Relaxed structures from a DFT study of S at the Σ9 (221)[1-10] symmetric tilt grain boundary in fcc Cu

They can include metastable forms and reference structures, such as a clean host or a free molecule. Learned potentials proposed many of the starting structures, and made any amorphous part.

A periodic cell (Cu159S), relaxed in r2SCAN with the first 24 atoms held:
160
Lattice="5.0567 7.5851 0 -5.0567 7.5851 0 0 0 24.3459" pbc="T T T"
Cu 0 0.867 0.545
Cu -2.528 8.452 0.545
Cu 0 8.452 0.545
Cu 2.528 8.452 0.545
Cu -1.264 2.915 1.049
Cu 1.264 2.915 1.049
Cu -1.264 10.5 1.049
Cu 1.264 10.5 1.049
Cu -2.529 5.087 1.557
Cu 0 5.087 1.557
Cu 2.529 5.087 1.557
Cu 0 12.672 1.557
Cu -3.793 8.88 22.789
Cu -1.264 8.88 22.789
Cu 1.264 8.88 22.789
Cu 3.793 8.88 22.789
Cu -2.529 6.708 23.297
Cu 0 6.707 23.297
Cu 2.529 6.708 23.297
Cu 0 14.293 23.297
Cu -1.264 4.66 23.801
Cu 1.264 4.66 23.801
Cu -1.264 12.245 23.801
Cu 1.264 12.245 23.801
Cu -3.79 7.141 2.214
Cu -1.262 7.144 2.219
Cu 1.267 7.142 2.215
Cu 3.795 7.141 2.216
Cu 0.007 1.674 2.857
Cu -2.522 9.26 2.859
Cu 0.005 9.26 2.858
Cu 2.535 9.259 2.857
Cu -1.258 3.811 3.381
Cu 1.27 3.811 3.383
Cu -1.258 11.397 3.383
Cu 1.271 11.394 3.382
Cu -2.523 5.902 3.983
Cu 0.007 5.903 3.984
Cu 2.534 5.902 3.989
Cu 0.009 13.487 3.987
Cu -3.782 7.994 4.615
Cu -1.255 7.992 4.625
Cu 1.273 7.993 4.615
Cu 3.803 7.993 4.616
Cu 0.012 2.537 5.185
Cu -2.515 10.124 5.187
Cu 0.01 10.123 5.187
Cu 2.541 10.123 5.184
Cu -1.252 4.65 5.763
Cu 1.277 4.646 5.771
Cu -1.252 12.231 5.774
Cu 1.276 12.23 5.771
Cu -2.518 6.73 6.397
Cu 0.017 6.732 6.397
Cu 2.544 6.733 6.395
Cu 0.014 14.317 6.394
Cu -3.777 8.844 6.97
Cu -1.248 8.843 6.977
Cu 1.282 8.844 6.969
Cu 3.81 8.844 6.975
Cu 0.012 3.39 7.542
Cu 2.551 10.975 7.541
Cu -2.517 10.973 7.553
Cu 0.02 10.971 7.553
Cu -1.246 5.481 8.174
Cu 1.288 5.479 8.184
Cu -1.245 13.059 8.185
Cu 1.277 13.06 8.184
Cu -5.036 7.572 8.775
Cu -2.512 7.575 8.779
Cu 0.022 7.577 8.781
Cu 2.55 7.573 8.775
Cu -1.241 2.12 9.308
Cu 1.265 2.12 9.297
Cu -1.242 9.707 9.283
Cu 1.307 9.704 9.297
Cu -2.5 4.244 9.944
Cu 0.02 4.247 9.945
Cu 2.546 4.249 9.966
Cu 0.029 11.829 9.971
Cu -3.763 6.3 10.613
Cu -1.242 6.308 10.603
Cu 1.279 6.308 10.611
Cu 3.815 6.327 10.591
Cu 0.025 0.873 11.126
Cu -2.519 8.459 11.119
Cu 0.045 8.472 11.125
Cu 2.562 8.46 11.127
Cu -1.231 2.927 11.628
Cu 1.236 2.937 11.634
Cu 1.358 10.523 11.631
S -1.263 10.415 11.673
Cu -2.511 6.703 12.719
Cu 0.005 6.705 12.718
Cu 2.542 6.694 12.709
Cu 0.01 14.28 12.709
Cu -1.253 4.656 13.241
Cu -1.251 12.213 13.172
Cu 1.25 4.669 13.254
Cu 1.301 12.251 13.253
Cu 0.009 2.48 13.746
Cu 2.555 10.065 13.745
Cu -2.539 10.065 13.765
Cu 0.042 10.062 13.751
Cu -3.783 8.005 14.392
Cu -1.252 7.998 14.419
Cu 1.28 8.004 14.391
Cu 3.806 8.006 14.395
Cu 2.548 5.881 15.02
Cu 0.005 13.464 15.02
Cu -2.513 5.9 15.051
Cu 0.007 5.901 15.05
Cu -1.253 3.762 15.577
Cu 1.275 3.757 15.571
Cu -1.252 11.343 15.554
Cu 1.277 11.342 15.567
Cu 0.007 1.665 16.169
Cu 2.543 9.249 16.169
Cu -2.519 9.253 16.166
Cu 0.01 9.253 16.163
Cu -3.79 7.158 16.793
Cu -1.256 7.163 16.816
Cu 1.279 7.159 16.793
Cu 3.802 7.156 16.793
Cu -2.522 5.036 17.374
Cu 0.011 5.036 17.375
Cu 2.539 5.033 17.365
Cu 0.008 12.618 17.365
Cu -1.256 2.927 17.954
Cu 1.271 2.926 17.952
Cu -1.256 10.514 17.951
Cu 1.273 10.511 17.951
Cu 0.006 0.841 18.575
Cu -2.526 8.427 18.574
Cu 0.009 8.427 18.573
Cu 2.536 8.425 18.577
Cu -3.788 6.319 19.159
Cu -1.258 6.318 19.165
Cu 1.273 6.321 19.158
Cu 3.8 6.318 19.154
Cu -2.523 4.192 19.731
Cu 0.006 4.192 19.732
Cu 2.534 4.193 19.726
Cu 0.006 11.777 19.727
Cu -1.261 2.102 20.36
Cu 1.267 2.103 20.361
Cu -1.261 9.686 20.358
Cu 1.268 9.688 20.361
Cu 0.004 0.012 20.962
Cu -2.525 7.598 20.962
Cu 0.005 7.598 20.961
Cu 2.533 7.596 20.964
Cu -1.262 5.463 21.49
Cu 1.268 5.463 21.487
Cu -1.261 13.048 21.485
Cu 1.267 13.047 21.488
Cu 0.001 3.346 22.133
Cu -2.527 10.933 22.129
Cu 0 10.933 22.13
Cu 2.529 10.931 22.132

A periodic cell (Cu159S), relaxed in r2SCAN with the first 24 atoms held:
160
Lattice="5.0567 7.5851 0 -5.0567 7.5851 0 0 0 24.3459" pbc="T T T"
Cu 0 0.867 0.545
Cu -2.528 8.452 0.545
Cu 0 8.452 0.545
Cu 2.528 8.452 0.545
Cu -1.264 2.915 1.049
Cu 1.264 2.915 1.049
Cu -1.264 10.5 1.049
Cu 1.264 10.5 1.049
Cu -2.529 5.087 1.557
Cu 0 5.087 1.557
Cu 2.529 5.087 1.557
Cu 0 12.672 1.557
Cu -3.793 8.88 22.789
Cu -1.264 8.88 22.789
Cu 1.264 8.88 22.789
Cu 3.793 8.88 22.789
Cu -2.529 6.708 23.297
Cu 0 6.707 23.297
Cu 2.529 6.708 23.297
Cu 0 14.293 23.297
Cu -1.264 4.66 23.801
Cu 1.264 4.66 23.801
Cu -1.264 12.245 23.801
Cu 1.264 12.245 23.801
Cu -3.79 7.136 2.214
Cu -1.264 7.135 2.214
Cu 1.266 7.134 2.212
Cu 3.795 7.134 2.212
Cu 0.005 1.663 2.855
Cu -2.523 9.25 2.857
Cu 0.006 9.247 2.855
Cu 2.534 9.247 2.856
Cu -1.261 3.796 3.381
Cu 1.267 3.796 3.383
Cu -1.258 11.38 3.383
Cu 1.27 11.38 3.38
Cu -2.524 5.882 3.99
Cu 0.003 5.884 3.981
Cu 2.534 5.884 3.982
Cu 0.006 13.469 3.981
Cu -3.782 7.972 4.614
Cu -1.258 7.97 4.613
Cu 1.272 7.97 4.613
Cu 3.802 7.969 4.614
Cu 0.009 2.511 5.184
Cu -2.52 10.097 5.188
Cu 0.01 10.095 5.184
Cu 2.538 10.097 5.182
Cu -1.253 4.615 5.768
Cu 1.275 4.617 5.765
Cu -1.255 12.203 5.765
Cu 1.271 12.199 5.767
Cu -2.516 6.699 6.402
Cu 0.013 6.696 6.386
Cu 2.542 6.699 6.394
Cu 0.012 14.282 6.388
Cu -3.784 8.801 6.971
Cu -1.248 8.8 6.971
Cu 1.279 8.807 6.97
Cu 3.804 8.807 6.97
Cu 0.012 3.351 7.541
Cu -2.515 10.93 7.546
Cu 0.012 10.933 7.542
Cu 2.54 10.933 7.537
Cu -1.247 5.433 8.183
Cu 1.285 5.43 8.177
Cu -1.253 13.016 8.178
Cu 1.276 13.017 8.184
Cu -2.511 7.507 8.778
Cu 0.04 7.508 8.761
Cu 2.546 7.524 8.777
Cu -0.005 15.095 8.763
Cu -1.254 2.081 9.299
Cu 1.254 2.095 9.281
Cu -1.218 9.675 9.281
Cu 1.288 9.663 9.299
Cu -2.51 4.178 9.944
Cu 0.036 4.177 9.959
Cu 2.549 4.212 9.967
Cu 0.001 11.759 9.96
Cu -3.809 6.165 10.64
Cu -1.207 6.169 10.639
Cu 1.29 6.251 10.62
Cu 3.81 6.254 10.62
S -2.515 8.441 10.967
Cu -0.011 0.836 11.096
Cu 0.064 8.414 11.096
Cu 2.555 8.438 11.109
Cu -1.238 2.894 11.641
Cu 1.28 10.476 11.64
Cu 1.294 2.856 11.66
Cu -1.253 10.429 11.659
Cu 0.046 6.725 12.742
Cu 2.543 6.722 12.725
Cu -2.511 6.845 12.669
Cu -0.017 14.313 12.739
Cu -1.268 4.722 13.168
Cu 1.283 4.656 13.196
Cu -1.252 12.238 13.188
Cu 1.296 12.307 13.164
Cu 2.545 10.129 13.747
Cu 0.005 2.543 13.763
Cu -2.512 10.132 13.819
Cu 0.031 10.128 13.764
Cu -3.794 8.061 14.416
Cu -1.234 8.06 14.417
Cu 1.284 8.058 14.395
Cu 3.802 8.058 14.394
Cu 0.018 5.921 15.031
Cu 2.542 5.922 15.025
Cu -2.515 5.96 14.986
Cu 0.008 13.507 15.026
Cu -1.257 3.818 15.552
Cu 1.27 3.806 15.581
Cu -1.243 11.392 15.579
Cu 1.284 11.404 15.551
Cu 0.005 1.712 16.176
Cu -2.517 9.29 16.189
Cu 0.018 9.297 16.177
Cu 2.541 9.299 16.164
Cu -3.786 7.191 16.796
Cu -1.253 7.191 16.797
Cu 1.275 7.197 16.792
Cu 3.801 7.196 16.792
Cu -2.52 5.078 17.348
Cu 0.007 5.071 17.371
Cu 2.538 5.07 17.371
Cu 0.011 12.657 17.369
Cu -1.258 2.963 17.946
Cu 1.275 10.549 17.946
Cu 1.272 2.96 17.959
Cu -1.254 10.545 17.959
Cu 0.006 0.868 18.575
Cu -2.522 8.45 18.576
Cu 0.007 8.452 18.576
Cu 2.535 8.456 18.571
Cu -3.786 6.343 19.16
Cu -1.258 6.343 19.16
Cu 1.272 6.345 19.157
Cu 3.8 6.345 19.157
Cu -2.522 4.217 19.72
Cu 0.005 4.215 19.728
Cu 2.535 4.214 19.733
Cu 0.007 11.8 19.728
Cu -1.26 2.121 20.356
Cu 1.268 2.12 20.36
Cu -1.26 9.704 20.361
Cu 1.268 9.707 20.355
Cu 0.004 0.026 20.962
Cu -2.525 7.612 20.963
Cu 0.005 7.611 20.963
Cu 2.532 7.613 20.961
Cu -1.262 5.473 21.488
Cu 1.267 5.473 21.488
Cu -1.26 13.059 21.487
Cu 1.267 13.059 21.488
Cu 0.001 3.353 22.129
Cu -2.527 10.938 22.133
Cu 0.002 10.938 22.13
Cu 2.53 10.939 22.127

A periodic cell (Cu159S), relaxed in r2SCAN with the first 24 atoms held:
160
Lattice="5.0567 7.5851 0 -5.0567 7.5851 0 0 0 24.3459" pbc="T T T"
Cu 0 0.867 0.545
Cu -2.528 8.452 0.545
Cu 0 8.452 0.545
Cu 2.528 8.452 0.545
Cu -1.264 2.915 1.049
Cu 1.264 2.915 1.049
Cu -1.264 10.5 1.049
Cu 1.264 10.5 1.049
Cu -2.529 5.087 1.557
Cu 0 5.087 1.557
Cu 2.529 5.087 1.557
Cu 0 12.672 1.557
Cu -3.793 8.88 22.789
Cu -1.264 8.88 22.789
Cu 1.264 8.88 22.789
Cu 3.793 8.88 22.789
Cu -2.529 6.708 23.297
Cu 0 6.707 23.297
Cu 2.529 6.708 23.297
Cu 0 14.293 23.297
Cu -1.264 4.66 23.801
Cu 1.264 4.66 23.801
Cu -1.264 12.245 23.801
Cu 1.264 12.245 23.801
Cu -3.791 7.139 2.212
Cu -1.262 7.14 2.213
Cu 1.265 7.141 2.215
Cu 3.795 7.14 2.214
Cu 0.006 1.671 2.854
Cu -2.525 9.254 2.86
Cu 0.002 9.255 2.854
Cu 2.533 9.257 2.857
Cu -1.259 3.805 3.381
Cu 1.271 3.807 3.381
Cu -1.26 11.39 3.38
Cu 1.269 11.39 3.38
Cu -2.522 5.898 3.98
Cu 0.006 5.896 3.985
Cu 2.534 5.897 3.983
Cu 0.006 13.481 3.984
Cu -3.785 7.985 4.617
Cu -1.256 7.985 4.617
Cu 1.273 7.988 4.611
Cu 3.802 7.988 4.612
Cu 0.009 2.529 5.179
Cu -2.518 10.115 5.187
Cu 0.012 10.114 5.178
Cu 2.539 10.117 5.188
Cu -1.257 4.64 5.765
Cu 1.272 4.635 5.768
Cu -1.251 12.219 5.768
Cu 1.278 12.225 5.765
Cu -2.517 6.724 6.392
Cu 0.011 6.729 6.391
Cu 2.541 6.727 6.386
Cu 0.013 14.313 6.392
Cu -3.779 8.834 6.974
Cu -1.251 8.835 6.973
Cu 1.278 8.834 6.968
Cu 3.806 8.835 6.97
Cu 0.002 3.368 7.535
Cu -2.514 10.947 7.542
Cu 0.028 10.95 7.533
Cu 2.543 10.961 7.547
Cu -1.25 5.472 8.176
Cu 1.27 5.479 8.15
Cu -1.236 13.064 8.151
Cu 1.282 13.054 8.176
Cu -2.512 7.559 8.783
Cu 0.022 7.553 8.784
Cu 2.546 7.597 8.77
Cu 0.012 15.138 8.785
Cu -1.242 2.115 9.312
Cu 1.268 2.071 9.303
Cu -1.234 9.656 9.302
Cu 1.279 9.698 9.312
Cu -0.012 4.227 9.94
Cu 0.054 11.809 9.942
Cu -2.508 4.23 9.956
S 2.555 4.397 10.001
Cu -3.767 6.281 10.621
Cu -1.249 6.284 10.621
Cu 1.267 6.315 10.632
Cu 3.832 6.315 10.633
Cu 0.031 0.869 11.134
Cu -2.504 8.449 11.134
Cu 0.019 8.454 11.133
Cu 2.555 8.455 11.131
Cu -1.241 2.917 11.629
Cu 1.282 2.927 11.625
Cu -1.235 10.512 11.626
Cu 1.29 10.5 11.63
Cu -2.516 6.704 12.727
Cu 0.014 6.707 12.732
Cu 2.541 6.724 12.748
Cu 0.012 14.291 12.732
Cu -1.248 4.66 13.225
Cu 1.274 12.245 13.225
Cu 1.275 4.662 13.272
Cu -1.249 12.245 13.274
Cu 0.021 2.488 13.726
Cu -2.513 10.078 13.731
Cu 0.011 10.072 13.727
Cu 2.546 10.071 13.73
Cu -3.777 8.02 14.4
Cu -1.254 8.019 14.4
Cu 1.272 8.027 14.407
Cu 3.812 8.027 14.406
Cu -2.517 5.899 15.038
Cu 0.007 5.907 15.05
Cu 2.54 5.911 15.055
Cu 0.016 13.492 15.05
Cu -1.252 3.764 15.56
Cu 1.276 3.764 15.579
Cu -1.253 11.349 15.58
Cu 1.275 11.35 15.56
Cu 0.014 1.679 16.169
Cu -2.518 9.261 16.17
Cu 0.008 9.263 16.169
Cu 2.54 9.263 16.172
Cu -3.782 7.17 16.803
Cu -1.259 7.17 16.803
Cu 1.271 7.173 16.807
Cu 3.803 7.173 16.807
Cu -2.521 5.041 17.369
Cu 0.007 5.043 17.373
Cu 2.536 5.043 17.377
Cu 0.009 12.627 17.374
Cu -1.256 2.935 17.952
Cu 1.272 2.935 17.959
Cu -1.257 10.52 17.959
Cu 1.272 10.52 17.952
Cu 0.007 0.85 18.577
Cu -2.523 8.434 18.58
Cu 0.005 8.435 18.577
Cu 2.535 8.435 18.581
Cu -3.786 6.325 19.16
Cu -1.258 6.325 19.16
Cu 1.271 6.326 19.161
Cu 3.799 6.325 19.162
Cu -2.523 4.198 19.73
Cu 0.005 4.198 19.73
Cu 2.534 4.199 19.733
Cu 0.006 11.783 19.73
Cu -1.26 2.108 20.36
Cu 1.266 2.107 20.363
Cu -1.261 9.692 20.364
Cu 1.267 9.692 20.362
Cu 0.003 0.016 20.963
Cu -2.526 7.601 20.963
Cu 0.003 7.601 20.963
Cu 2.532 7.602 20.965
Cu -1.262 5.466 21.489
Cu 1.267 5.467 21.489
Cu -1.261 13.051 21.49
Cu 1.266 13.051 21.489
Cu 0 3.349 22.133
Cu -2.528 10.933 22.132
Cu 0.001 10.934 22.132
Cu 2.53 10.932 22.132

A periodic cell (Cu159S), relaxed in r2SCAN with the first 24 atoms held:
160
Lattice="5.0567 7.5851 0 -5.0567 7.5851 0 0 0 24.3459" pbc="T T T"
Cu 0 0.867 0.545
Cu -2.528 8.452 0.545
Cu 0 8.452 0.545
Cu 2.528 8.452 0.545
Cu -1.264 2.915 1.049
Cu 1.264 2.915 1.049
Cu -1.264 10.5 1.049
Cu 1.264 10.5 1.049
Cu -2.529 5.087 1.557
Cu 0 5.087 1.557
Cu 2.529 5.087 1.557
Cu 0 12.672 1.557
Cu -3.793 8.88 22.789
Cu -1.264 8.88 22.789
Cu 1.264 8.88 22.789
Cu 3.793 8.88 22.789
Cu -2.529 6.708 23.297
Cu 0 6.707 23.297
Cu 2.529 6.708 23.297
Cu 0 14.293 23.297
Cu -1.264 4.66 23.801
Cu 1.264 4.66 23.801
Cu -1.264 12.245 23.801
Cu 1.264 12.245 23.801
Cu -3.789 7.142 2.212
Cu -1.261 7.141 2.212
Cu 1.267 7.142 2.212
Cu 3.796 7.142 2.21
Cu 0.007 1.674 2.857
Cu -2.522 9.259 2.855
Cu 0.007 9.26 2.855
Cu 2.535 9.259 2.857
Cu -1.258 3.81 3.383
Cu 1.271 3.809 3.379
Cu -1.258 11.392 3.382
Cu 1.27 11.393 3.379
Cu -2.52 5.903 3.981
Cu 0.008 5.902 3.982
Cu 2.537 5.903 3.98
Cu 0.007 13.488 3.98
Cu -3.78 7.995 4.614
Cu -1.253 7.996 4.612
Cu 1.274 7.994 4.615
Cu 3.804 7.994 4.613
Cu 0.011 2.535 5.186
Cu -2.518 10.119 5.189
Cu 0.013 10.119 5.188
Cu 2.542 10.12 5.186
Cu -1.25 4.648 5.767
Cu 1.276 4.645 5.76
Cu -1.25 12.226 5.752
Cu 1.281 12.229 5.76
Cu -2.507 6.738 6.389
Cu 0.013 6.736 6.389
Cu 2.539 6.736 6.386
Cu 0.022 14.321 6.386
Cu -3.774 8.847 6.976
Cu -1.248 8.843 6.979
Cu 1.279 8.847 6.975
Cu 3.81 8.841 6.975
Cu 0.016 3.385 7.542
Cu -2.512 10.973 7.548
Cu 0.018 10.972 7.547
Cu 2.548 10.97 7.542
Cu -1.242 13.054 8.117
Cu -1.243 5.479 8.172
Cu 1.278 5.479 8.164
Cu 1.293 13.065 8.162
Cu -5.025 7.584 8.765
Cu -2.505 7.575 8.782
Cu 0.018 7.577 8.781
Cu 2.541 7.584 8.763
Cu -1.242 2.133 9.312
Cu 1.289 2.122 9.316
Cu -1.244 9.713 9.319
Cu 1.284 9.706 9.315
Cu -2.508 4.239 9.94
Cu 0.03 4.241 9.941
Cu 2.56 4.24 9.936
Cu 0.021 11.822 9.932
Cu -3.725 6.292 10.6
Cu -1.238 6.289 10.613
Cu 1.247 6.294 10.602
S 3.808 6.414 10.738
Cu -2.495 8.455 11.136
Cu 0.023 8.456 11.134
Cu 0.063 0.916 11.168
Cu 2.525 8.501 11.167
Cu 1.308 2.945 11.624
Cu -1.236 2.951 11.621
Cu -1.236 10.495 11.642
Cu 1.276 10.528 11.625
Cu -2.505 6.691 12.722
Cu 0.017 6.693 12.723
Cu 2.536 6.669 12.734
Cu 0.032 14.251 12.729
Cu 1.273 4.638 13.262
Cu -1.242 4.65 13.253
Cu -1.242 12.186 13.318
Cu 1.298 12.222 13.262
Cu 0.021 2.457 13.715
Cu -2.51 10.05 13.741
Cu 0.028 10.049 13.742
Cu 2.556 10.042 13.717
Cu -3.777 7.996 14.386
Cu -1.244 8.002 14.4
Cu 1.291 7.997 14.39
Cu 3.814 7.997 14.399
Cu -2.507 5.892 15.05
Cu 0.016 5.891 15.05
Cu 2.545 5.889 15.053
Cu 0.021 13.474 15.052
Cu -1.246 3.743 15.562
Cu 1.278 3.743 15.573
Cu -1.247 11.324 15.605
Cu 1.286 11.328 15.574
Cu 0.017 1.657 16.167
Cu -2.515 9.238 16.17
Cu 0.021 9.237 16.17
Cu 2.546 9.242 16.167
Cu -3.777 7.157 16.805
Cu -1.249 7.156 16.807
Cu 1.279 7.157 16.807
Cu 3.807 7.157 16.809
Cu -2.514 5.027 17.373
Cu 0.014 5.027 17.372
Cu 2.54 5.029 17.377
Cu 0.016 12.615 17.377
Cu -1.251 2.921 17.951
Cu 1.277 2.92 17.957
Cu -1.252 10.5 17.962
Cu 1.277 10.505 17.957
Cu 0.012 0.837 18.58
Cu -2.517 8.42 18.583
Cu 0.011 8.421 18.583
Cu 2.539 8.423 18.58
Cu -3.782 6.315 19.163
Cu -1.254 6.313 19.16
Cu 1.274 6.315 19.163
Cu 3.802 6.315 19.163
Cu -2.519 4.188 19.73
Cu 0.009 4.188 19.73
Cu 2.537 4.19 19.731
Cu 0.009 11.774 19.73
Cu -1.257 2.1 20.36
Cu 1.271 2.099 20.363
Cu -1.258 9.685 20.367
Cu 1.271 9.685 20.363
Cu 0.005 0.01 20.965
Cu -2.523 7.594 20.965
Cu 0.005 7.594 20.965
Cu 2.534 7.596 20.965
Cu -1.26 5.461 21.489
Cu 1.269 5.461 21.489
Cu -1.259 13.047 21.491
Cu 1.269 13.045 21.49
Cu 0.002 3.346 22.131
Cu -2.527 10.932 22.132
Cu 0.002 10.932 22.131
Cu 2.531 10.931 22.132

A periodic cell (Cu160S), relaxed in r2SCAN with the first 24 atoms held:
161
Lattice="5.0567 7.5851 0 -5.0567 7.5851 0 0 0 24.3459" pbc="T T T"
Cu 0 0.867 0.545
Cu -2.528 8.452 0.545
Cu 0 8.452 0.545
Cu 2.528 8.452 0.545
Cu -1.264 2.915 1.049
Cu 1.264 2.915 1.049
Cu -1.264 10.5 1.049
Cu 1.264 10.5 1.049
Cu -2.529 5.087 1.557
Cu 0 5.087 1.557
Cu 2.529 5.087 1.557
Cu 0 12.672 1.557
Cu -3.793 8.88 22.789
Cu -1.264 8.88 22.789
Cu 1.264 8.88 22.789
Cu 3.793 8.88 22.789
Cu -2.529 6.708 23.297
Cu 0 6.707 23.297
Cu 2.529 6.708 23.297
Cu 0 14.293 23.297
Cu -1.264 4.66 23.801
Cu 1.264 4.66 23.801
Cu -1.264 12.245 23.801
Cu 1.264 12.245 23.801
Cu -3.791 7.138 2.203
Cu -1.263 7.137 2.199
Cu 1.266 7.138 2.196
Cu 3.796 7.137 2.199
Cu 0.007 1.667 2.847
Cu -2.525 9.252 2.847
Cu 0.004 9.255 2.843
Cu 2.534 9.255 2.842
Cu -1.258 3.801 3.367
Cu 1.27 3.8 3.368
Cu -1.261 11.386 3.369
Cu 1.269 11.389 3.372
Cu -2.521 5.896 3.968
Cu 0.006 5.892 3.958
Cu 2.533 5.892 3.958
Cu 0.005 13.481 3.969
Cu -3.784 7.979 4.603
Cu -1.256 7.981 4.59
Cu 1.272 7.98 4.582
Cu 3.801 7.981 4.588
Cu 0.012 2.52 5.164
Cu -2.523 10.105 5.165
Cu 0.006 10.109 5.158
Cu 2.538 10.11 5.157
Cu -1.255 4.63 5.732
Cu 1.273 4.627 5.733
Cu -1.257 12.216 5.734
Cu 1.272 12.225 5.744
Cu 0.012 6.709 6.342
Cu 2.539 6.709 6.342
Cu -2.514 6.718 6.373
Cu 0.008 14.304 6.373
Cu -1.258 8.821 6.936
Cu 1.275 8.823 6.918
Cu 3.808 8.823 6.934
Cu -3.781 8.818 6.965
Cu 0.015 3.368 7.503
Cu -2.52 10.952 7.505
Cu 0.011 10.954 7.496
Cu 2.542 10.954 7.495
Cu 1.278 5.447 8.127
Cu -1.25 5.451 8.135
Cu -1.25 13.036 8.135
Cu 1.279 13.049 8.149
Cu 0.015 7.528 8.688
Cu 2.543 7.527 8.684
Cu -2.513 7.537 8.771
Cu 0.015 15.123 8.769
Cu -1.224 2.115 9.244
Cu -1.272 9.699 9.247
Cu 1.28 9.689 9.23
Cu 1.28 2.107 9.28
Cu -2.498 4.207 9.883
Cu 0.021 4.21 9.904
Cu 2.542 4.21 9.903
Cu 0.007 11.793 9.882
Cu -3.771 6.229 10.617
Cu -1.259 6.237 10.588
Cu 1.286 6.23 10.554
Cu 3.829 6.236 10.585
Cu -0.088 8.411 10.909
Cu 2.66 8.41 10.903
Cu 0.053 0.855 11.085
Cu -2.538 8.443 11.086
Cu -1.219 2.925 11.602
Cu 1.283 2.923 11.617
Cu -1.271 10.514 11.603
Cu 1.282 10.621 11.552
S 1.29 8.622 12.643
Cu -2.516 6.734 12.72
Cu -0.038 6.686 12.71
Cu 2.606 6.685 12.708
Cu 0.026 14.316 12.719
Cu -1.247 4.667 13.223
Cu 1.282 4.666 13.234
Cu -1.245 12.252 13.225
Cu 1.284 12.28 13.255
Cu 0.028 2.495 13.742
Cu -2.522 10.082 13.743
Cu -0.031 10.168 13.826
Cu 2.595 10.168 13.83
Cu -3.776 8.025 14.41
Cu -1.273 8.016 14.466
Cu 3.834 8.014 14.466
Cu 1.28 7.935 14.692
Cu -2.512 5.906 15.05
Cu 0.004 5.869 15.069
Cu 2.551 5.867 15.068
Cu 0.012 13.491 15.05
Cu -1.246 3.772 15.602
Cu 1.276 3.762 15.59
Cu -1.256 11.356 15.601
Cu 1.277 11.379 15.625
Cu 0.017 1.683 16.193
Cu -2.52 9.267 16.193
Cu -0.001 9.285 16.255
Cu 2.554 9.286 16.257
Cu -3.783 7.17 16.812
Cu -1.244 7.166 16.827
Cu 3.792 7.165 16.827
Cu 1.274 7.136 16.909
Cu 0.008 5.027 17.404
Cu 2.539 5.027 17.404
Cu -2.512 5.054 17.397
Cu 0.003 12.638 17.396
Cu -1.246 2.94 17.996
Cu 1.275 2.929 17.975
Cu -1.262 10.524 17.995
Cu 1.273 10.536 18.003
Cu 0.006 0.843 18.591
Cu -2.519 8.428 18.591
Cu 0.006 8.436 18.625
Cu 2.538 8.436 18.626
Cu -3.785 6.324 19.175
Cu -1.252 6.326 19.18
Cu 1.271 6.311 19.204
Cu 3.794 6.325 19.18
Cu -2.518 4.203 19.754
Cu 0.011 4.194 19.758
Cu 2.531 4.193 19.757
Cu 0.002 11.788 19.754
Cu -1.257 2.106 20.385
Cu 1.268 2.101 20.373
Cu -1.263 9.691 20.384
Cu 1.268 9.698 20.388
Cu 0.003 0.011 20.972
Cu -2.524 7.597 20.972
Cu 0.004 7.6 20.983
Cu 2.532 7.6 20.984
Cu -1.258 5.465 21.499
Cu 1.268 5.463 21.511
Cu -1.263 13.05 21.499
Cu 1.268 13.05 21.5
Cu 0.004 3.345 22.147
Cu -2.528 10.93 22.146
Cu 0.001 10.934 22.147
Cu 2.531 10.933 22.148
